Relaxed point defects in NaKCdTe2 (Cmc21)

Each is one defect in a periodic cell, named by the atoms that it adds and removes. Nearby atoms may have rearranged, and its site needn't be the most stable one. Unless it was free, the lattice is the bulk crystal's, which may come from another functional.

One interstitial H atom (Cd8HK8Na8Te16, net moment 1 μB), relaxed in r2SCAN+rVV10 with the lattice free:
41
Lattice="-4.6886 -0.0008 -7.3649 0 0.0015 14.7299 0 18.8943 0.0031" pbc="T T T"
Cd -4.682 7.672 -6.227
Te -4.682 15.789 -5.471
K -4.682 3.68 -5.438
Te -4.682 10.435 -5.376
Na -4.682 18.419 -3.775
H -4.682 12.941 -3.605
Cd -4.682 11.314 -2.585
Cd -2.332 1.69 -2.542
Te -4.682 3.112 -1.785
K -4.682 15.144 -1.76
K -2.365 5.746 -1.748
Te -4.682 8.478 -1.668
Te -2.347 17.807 -1.671
Te -2.261 12.554 -1.61
Na -4.682 0.466 -0.099
Na -2.344 9.888 -0.058
Cd -4.682 7.771 1.142
Cd -2.353 17.188 1.141
K -4.682 3.675 1.94
Te -2.361 6.306 1.903
Te -4.682 15.751 1.908
Te -2.341 1.073 2.011
Te -4.682 10.536 2.066
K -2.287 13.132 2.068
Na -2.336 8.958 3.602
Na -4.682 18.407 3.589
Cd -2.344 1.691 4.823
Cd -4.682 11.108 4.881
Te -4.682 3.118 5.595
K -2.31 5.747 5.617
K -4.682 15.217 5.632
Te -4.682 8.32 5.702
Te -2.329 17.808 5.694
Te -2.415 12.555 5.755
Na -4.682 0.45 7.271
Na -2.331 9.888 7.307
Cd -2.323 17.189 8.506
Te -2.315 6.306 9.268
Te -2.334 1.073 9.376
K -2.389 13.133 9.433
Na -2.34 8.959 10.967
